Relaxed structures: P21/c La2SiO5(10-1) on I4/mmm K2HgO2(001)

2 cells of La2SiO5(10-1) on 10 of K2HgO2(001), with [010] along [010]; the film is strained by +2.8% and −0.4% in the plane and −0.6% along its normal. The learned potential PET-MAD placed the film on the substrate, for up to three pairs of terminations. DFT then relaxed up to 6 Å on each side of the interface, with the rest of the substrate held and the rest of the film rigid, and the same atoms of each slab alone.

The interface (30 Hg, 60 K, 48 La, 180 O and 24 Si atoms), relaxed in r2SCAN+rVV10:
342
Lattice="7.7119 0 0 0 19.2798 0 0 0 51.84" pbc="T T F"
K 1.935 1.931 6.728
K 5.791 1.931 6.728
K 1.935 5.787 6.728
K 5.791 5.787 6.728
K 1.935 9.643 6.728
K 5.791 9.643 6.728
K 1.935 13.499 6.728
K 5.791 13.499 6.728
K 1.935 17.355 6.728
K 5.791 17.355 6.728
O 0.008 0.003 7.149
O 3.864 0.003 7.149
O 0.008 3.859 7.149
O 3.864 3.859 7.149
O 0.008 7.715 7.149
O 3.864 7.715 7.149
O 0.008 11.571 7.149
O 3.864 11.571 7.149
O 0.008 15.427 7.149
O 3.864 15.427 7.149
Hg 0.004 0.003 9.123
Hg 3.86 0.003 9.123
Hg 0.004 3.859 9.123
Hg 3.86 3.859 9.123
Hg 0.004 7.715 9.123
Hg 3.86 7.715 9.123
Hg 0.004 11.571 9.123
Hg 3.86 11.571 9.123
Hg 0.004 15.427 9.123
Hg 3.86 15.427 9.123
O 3.851 -0.001 11.094
O 7.707 -0.001 11.094
O 3.851 3.855 11.094
O 7.707 3.855 11.094
O 3.851 7.711 11.094
O 7.707 7.711 11.094
O 3.851 11.567 11.094
O 7.707 11.567 11.094
O 3.851 15.423 11.094
O 7.707 15.423 11.094
K 1.928 1.928 11.479
K 5.784 1.928 11.479
K 1.928 5.784 11.479
K 5.784 5.784 11.479
K 1.928 9.64 11.479
K 5.784 9.64 11.479
K 1.928 13.496 11.479
K 5.784 13.496 11.479
K 1.928 17.352 11.479
K 5.784 17.352 11.479
K 0 0 13.719
K 3.856 0 13.719
K 0 3.856 13.719
K 3.856 3.856 13.719
K 0 7.712 13.719
K 3.856 7.712 13.719
K 0 11.568 13.719
K 3.856 11.568 13.719
K 0 15.424 13.719
K 3.856 15.424 13.719
O 1.928 1.928 14.11
O 5.784 1.928 14.11
O 1.928 5.784 14.11
O 5.784 5.784 14.11
O 1.928 9.64 14.11
O 5.784 9.64 14.11
O 1.928 13.496 14.11
O 5.784 13.496 14.11
O 1.928 17.352 14.11
O 5.784 17.352 14.11
Hg 1.928 1.928 16.096
Hg 5.784 1.928 16.096
Hg 1.928 5.784 16.096
Hg 5.784 5.784 16.096
Hg 1.928 9.64 16.096
Hg 5.784 9.64 16.096
Hg 1.928 13.496 16.096
Hg 5.784 13.496 16.096
Hg 1.928 17.352 16.096
Hg 5.784 17.352 16.096
O 1.928 1.928 18.082
O 5.784 1.928 18.082
O 1.928 5.784 18.082
O 5.784 5.784 18.082
O 1.928 9.64 18.082
O 5.784 9.64 18.082
O 1.928 13.496 18.082
O 5.784 13.496 18.082
O 1.928 17.352 18.082
O 5.784 17.352 18.082
K 0 0 18.473
K 3.856 0 18.473
K 0 3.856 18.473
K 3.856 3.856 18.473
K 0 7.712 18.473
K 3.856 7.712 18.473
K 0 11.568 18.473
K 3.856 11.568 18.473
K 0 15.424 18.473
K 3.856 15.424 18.473
K 1.928 1.928 20.713
K 5.784 1.928 20.713
K 1.928 5.784 20.713
K 5.784 5.784 20.713
K 1.928 9.64 20.713
K 5.784 9.64 20.713
K 1.928 13.496 20.713
K 5.784 13.496 20.713
K 1.928 17.352 20.713
K 5.784 17.352 20.713
O 3.839 11.561 20.894
O 0 15.443 20.88
O 7.708 3.845 21.023
O 7.708 11.586 21.048
O 3.861 19.276 21.045
O 0.015 7.718 21.066
O 0.006 0.003 21.155
O 3.846 7.694 21.203
O 3.848 3.861 21.59
O 3.864 15.38 21.61
Hg 3.902 11.676 22.845
Hg 0 15.337 22.833
Hg 0.071 3.733 22.991
Hg 0.099 7.975 23.016
Hg 0.061 11.625 23.014
Hg 3.751 19.11 23.011
Hg 7.627 19.194 23.127
Hg 3.845 7.752 23.183
Hg 4.024 4.145 23.528
Hg 3.946 15.291 23.569
O 3.988 11.824 24.771
O 7.7 15.247 24.762
O 0.146 3.679 24.946
O 0.127 8.128 24.977
O 0.112 11.634 24.971
O 3.647 18.928 24.959
K 6.25 6.057 25.056
O 7.548 19.113 25.099
O 3.9 7.823 25.159
K 5.722 9.91 25.218
K 5.804 17.197 25.275
K 1.789 5.919 25.383
K 1.978 13.463 25.414
K 1.861 1.586 25.527
O 4.254 4.478 25.505
K 2.045 9.955 25.453
K 5.754 1.859 25.552
K 6.052 13.334 25.575
O 4.042 15.261 25.605
K 1.657 17.053 25.55
O 6.975 6.223 27.473
O 6.938 16.089 27.469
O 3.342 2.773 27.614
O 3.34 12.537 27.595
O 4.801 10.135 27.741
O 4.874 0.514 27.83
La 4.427 5.019 27.844
O 1.758 14.859 27.756
O 1.853 5.176 27.884
La 4.309 14.849 27.938
O 0.895 0.486 28.031
O 0.848 10.024 28.02
La 6.68 8.59 28.248
La 6.736 18.381 28.324
Si 4.343 11.546 28.438
Si 0.426 15.516 28.427
Si 4.379 1.902 28.523
Si 0.475 5.814 28.488
La 2.781 8.767 28.666
La 1.173 12.289 28.748
La 2.789 18.504 28.717
La 1.22 2.738 28.803
O 5.608 2.889 28.874
O 4.612 7.295 28.88
O 5.594 12.467 28.887
O 4.552 16.995 28.904
O 0.858 7.244 29.217
O 0.91 16.9 29.214
O 7.524 14.39 29.429
O 7.604 4.729 29.544
O 3.276 11.006 29.601
O 3.364 1.391 29.717
O 4.227 4.901 30.393
O 4.223 14.588 30.412
O 0.098 1.545 30.721
O 6.574 8.755 30.723
O 0.127 11.193 30.73
O 6.563 18.392 30.757
O 1.927 13.161 30.895
O 1.934 3.496 30.966
O 2.738 8.556 30.99
O 2.729 18.212 31.024
La 6.314 3.629 31.224
La 6.315 13.265 31.184
La 4.677 7.184 31.346
La 4.667 16.841 31.382
Si 3.166 4.355 31.525
Si 3.148 13.996 31.511
Si 6.986 0.456 31.625
Si 6.993 10.092 31.604
La 0.807 7.216 31.726
La 0.806 16.848 31.723
La 2.482 1.215 31.928
La 2.493 10.85 31.886
O 6.545 5.91 32.137
O 6.545 15.551 32.13
O 5.704 10.821 32.226
O 5.699 1.179 32.252
O 2.699 5.709 32.32
O 2.681 15.334 32.333
O 4.028 12.97 32.431
O 4.045 3.352 32.47
O 0.408 9.52 32.672
O 0.408 19.16 32.672
O 6.973 3.449 33.611
O 6.973 13.088 33.611
O 3.399 0.025 33.865
O 4.698 7.289 33.925
O 3.399 9.665 33.865
O 4.698 16.929 33.925
O 1.681 2.163 34.02
O 1.681 11.802 34.02
O 0.818 7.099 34.152
O 0.818 16.739 34.152
La 4.921 2.142 34.424
La 4.921 11.782 34.424
La 6.579 5.764 34.557
La 6.579 15.404 34.557
Si 0.404 2.896 34.664
Si 0.404 12.536 34.664
Si 4.26 8.611 34.781
Si 4.26 18.251 34.781
La 2.723 5.748 34.889
La 2.723 15.388 34.889
La 1.065 9.367 35.022
La 1.065 19.007 35.022
O 4.677 4.411 35.299
O 4.677 14.051 35.299
O 5.538 9.343 35.422
O 5.538 18.983 35.422
O 0.845 4.218 35.517
O 0.845 13.858 35.517
O 7.255 1.846 35.584
O 7.255 11.486 35.584
O 3.122 8.059 35.839
O 3.122 17.699 35.839
O 4.266 1.985 36.773
O 4.266 11.625 36.773
O 0.131 8.204 37.029
O 0.131 17.844 37.029
O 6.538 5.833 37.089
O 6.538 15.473 37.089
O 1.847 0.707 37.184
O 1.847 10.347 37.184
O 2.706 5.636 37.316
O 2.706 15.276 37.316
La 6.32 0.683 37.589
La 6.32 10.323 37.589
La 4.662 4.304 37.718
La 4.662 13.944 37.718
Si 3.125 1.436 37.83
Si 3.125 11.076 37.83
Si 6.98 7.153 37.945
Si 6.98 16.793 37.945
La 0.805 4.286 38.053
La 0.805 13.926 38.053
La 2.465 7.902 38.185
La 2.465 17.542 38.185
O 6.564 2.95 38.461
O 6.564 12.591 38.461
O 5.703 7.886 38.587
O 5.703 17.526 38.587
O 2.684 2.759 38.681
O 2.684 12.399 38.681
O 3.985 0.388 38.75
O 3.985 10.028 38.75
O 0.408 6.6 39
O 0.408 16.239 39
O 6.973 0.528 39.94
O 6.973 10.168 39.94
O 3.399 6.744 40.194
O 3.399 16.384 40.194
O 4.698 4.369 40.254
O 1.652 8.858 40.345
O 4.698 14.008 40.254
O 1.652 18.498 40.345
O 0.831 4.136 40.469
O 0.831 13.775 40.469
La 4.929 8.823 40.742
La 4.929 18.463 40.742
La 6.582 2.841 40.889
La 6.582 12.48 40.889
Si 0.38 9.586 40.999
Si 0.38 19.226 40.999
Si 4.244 5.685 41.105
Si 4.244 15.325 41.105
La 2.711 2.813 41.22
La 2.711 12.453 41.22
La 1.011 6.467 41.363
La 1.011 16.107 41.363
O 4.691 1.486 41.629
O 4.691 11.126 41.629
O 5.507 6.423 41.767
O 5.507 16.063 41.767
O 0.826 1.275 41.863
O 7.231 8.495 41.861
O 0.826 10.915 41.863
O 7.231 18.134 41.861
O 3.114 5.111 42.159
O 3.114 14.751 42.159
O 4.249 8.674 43.044
O 4.249 18.314 43.044
O 0.236 5.263 43.34
O 0.236 14.903 43.34
O 6.6 2.866 43.414
O 6.6 12.506 43.414
O 1.817 7.405 43.47
O 1.817 17.045 43.47
O 2.792 2.772 43.661
O 2.792 12.412 43.661
La 4.71 1.284 43.961
La 6.14 7.305 43.984
La 4.71 10.924 43.961
La 6.14 16.945 43.984
Si 3.069 8.184 44.117
Si 3.069 17.824 44.117
La 0.761 1.322 44.34
Si 7.079 4.2 44.266
La 0.761 10.962 44.34
Si 7.079 13.84 44.266
La 2.528 4.978 44.425
La 2.528 14.618 44.425
O 6.579 -0.001 44.624
O 6.579 9.639 44.624
O 5.81 5.016 44.812
O 2.678 9.599 44.824
O 5.81 14.656 44.812
O 2.678 19.239 44.824
O 3.875 7.062 44.976
O 3.875 16.702 44.976
O 0.531 3.612 45.265
O 0.531 13.252 45.265

The strained slab of P21/c La2SiO5(10-1) alone (48 La, 120 O and 24 Si atoms), relaxed in r2SCAN+rVV10:
192
Lattice="7.7119 0 0 0 19.2798 0 0 0 32" pbc="T T F"
O 6.915 6.434 7.035
O 6.915 16.074 7.035
O 3.613 3.023 7.312
O 3.613 12.663 7.312
O 4.776 0.461 7.453
O 1.632 5.025 7.454
O 4.776 10.101 7.453
O 1.632 14.665 7.454
O 0.867 0.419 7.694
O 0.867 10.059 7.694
La 4.952 5.061 7.895
La 4.951 14.701 7.895
Si 0.384 5.853 8.026
La 6.687 8.733 7.964
Si 0.384 15.492 8.026
La 6.687 18.372 7.964
Si 4.409 1.884 8.167
Si 4.409 11.524 8.167
La 1.327 2.76 8.325
La 2.753 8.791 8.342
La 1.327 12.4 8.326
La 2.753 18.431 8.342
O 4.649 7.298 8.636
O 4.649 16.938 8.636
O 5.687 2.646 8.793
O 5.687 12.286 8.793
O 0.874 7.191 8.869
O 0.874 16.831 8.869
O 7.245 4.796 8.978
O 7.245 14.436 8.978
O 3.235 1.404 9.252
O 3.235 11.044 9.252
O 4.354 4.929 10.159
O 4.354 14.569 10.159
O 6.631 8.781 10.431
O 6.631 18.421 10.431
O 0.231 1.57 10.462
O 1.937 3.645 10.544
O 0.231 11.21 10.462
O 1.937 13.285 10.544
O 2.775 8.58 10.673
O 2.775 18.22 10.673
La 6.437 3.586 10.945
La 6.437 13.225 10.945
La 4.734 7.238 11.091
La 4.734 16.878 11.091
Si 3.206 4.375 11.208
Si 3.206 14.015 11.208
Si 7.071 0.469 11.308
Si 7.071 10.109 11.308
La 0.867 7.224 11.413
La 0.866 16.864 11.413
La 2.518 1.234 11.566
La 2.518 10.874 11.566
O 6.631 5.923 11.835
O 6.631 15.562 11.835
O 5.787 1.196 11.945
O 5.787 10.836 11.945
O 2.779 5.726 12.03
O 2.778 15.366 12.029
O 4.034 3.3 12.12
O 4.034 12.94 12.121
O 0.473 9.517 12.371
O 0.473 19.157 12.371
O 7.038 3.445 13.31
O 7.038 13.085 13.31
O 3.464 0.021 13.564
O 4.763 7.286 13.624
O 3.464 9.661 13.564
O 4.763 16.925 13.624
O 1.746 2.159 13.719
O 1.746 11.799 13.719
O 0.883 7.096 13.851
O 0.883 16.736 13.851
La 4.986 2.139 14.122
La 4.986 11.779 14.122
La 6.644 5.761 14.255
La 6.644 15.401 14.255
Si 0.469 2.893 14.363
Si 0.469 12.533 14.363
Si 4.325 8.608 14.479
Si 4.325 18.248 14.479
La 2.788 5.744 14.588
La 2.788 15.384 14.588
La 1.13 9.364 14.72
La 1.13 19.004 14.72
O 4.742 4.408 14.997
O 4.742 14.048 14.997
O 5.603 9.34 15.121
O 5.603 18.98 15.121
O 0.91 4.215 15.216
O 0.91 13.855 15.216
O 7.32 1.843 15.283
O 7.32 11.483 15.283
O 3.187 8.056 15.537
O 3.187 17.696 15.537
O 4.331 1.982 16.472
O 4.331 11.622 16.472
O 0.196 8.201 16.728
O 0.196 17.841 16.728
O 6.603 5.83 16.788
O 6.603 15.47 16.788
O 1.912 0.704 16.882
O 1.912 10.344 16.882
O 2.771 5.633 17.014
O 2.771 15.273 17.014
La 6.385 0.68 17.287
La 6.385 10.32 17.287
La 4.727 4.301 17.416
La 4.727 13.941 17.416
Si 3.189 1.433 17.528
Si 3.189 11.073 17.528
Si 7.045 7.149 17.644
Si 7.045 16.789 17.644
La 0.87 4.282 17.752
La 0.87 13.922 17.752
La 2.53 7.899 17.884
La 2.53 17.539 17.884
O 6.629 2.947 18.16
O 6.629 12.587 18.16
O 5.768 7.883 18.286
O 5.768 17.523 18.286
O 4.05 0.385 18.449
O 2.749 2.756 18.38
O 4.05 10.024 18.449
O 2.749 12.396 18.38
O 0.473 6.596 18.699
O 0.473 16.236 18.699
O 7.038 0.525 19.638
O 7.038 10.165 19.638
O 3.464 6.741 19.892
O 3.464 16.381 19.892
O 4.763 4.365 19.952
O 1.717 8.855 20.044
O 4.763 14.005 19.952
O 1.717 18.495 20.044
O 0.896 4.132 20.168
O 0.896 13.772 20.168
La 4.994 8.82 20.441
La 4.994 18.46 20.441
La 6.647 2.837 20.587
La 6.647 12.477 20.587
Si 0.445 9.583 20.697
Si 0.445 19.223 20.697
Si 4.309 5.682 20.804
Si 4.309 15.322 20.804
La 2.776 2.81 20.918
La 2.776 12.45 20.918
La 1.075 6.463 21.062
La 1.075 16.103 21.062
O 4.755 1.483 21.328
O 4.755 11.122 21.328
O 5.572 6.42 21.466
O 5.572 16.06 21.466
O 0.89 1.272 21.562
O 7.296 8.491 21.559
O 0.89 10.912 21.562
O 7.296 18.131 21.559
O 3.179 5.107 21.858
O 3.179 14.747 21.858
O 4.314 8.671 22.743
O 4.314 18.311 22.743
O 0.301 5.26 23.038
O 0.301 14.9 23.038
O 6.665 2.863 23.113
O 6.665 12.502 23.113
O 1.882 7.402 23.168
O 1.882 17.041 23.168
O 2.857 2.769 23.36
O 2.857 12.409 23.36
La 4.775 1.281 23.66
La 6.205 7.302 23.683
La 4.775 10.921 23.66
La 6.205 16.942 23.683
Si 3.134 8.181 23.816
Si 3.134 17.82 23.816
La 0.826 1.319 24.039
Si 7.144 4.197 23.965
La 0.826 10.958 24.039
Si 7.144 13.836 23.965
La 2.593 4.975 24.124
La 2.593 14.615 24.124
O 6.644 9.636 24.323
O 6.644 19.276 24.323
O 5.875 5.013 24.511
O 2.743 9.596 24.522
O 5.875 14.653 24.511
O 2.743 19.236 24.522
O 3.94 7.059 24.675
O 3.94 16.699 24.675
O 0.596 3.608 24.964
O 0.596 13.248 24.964
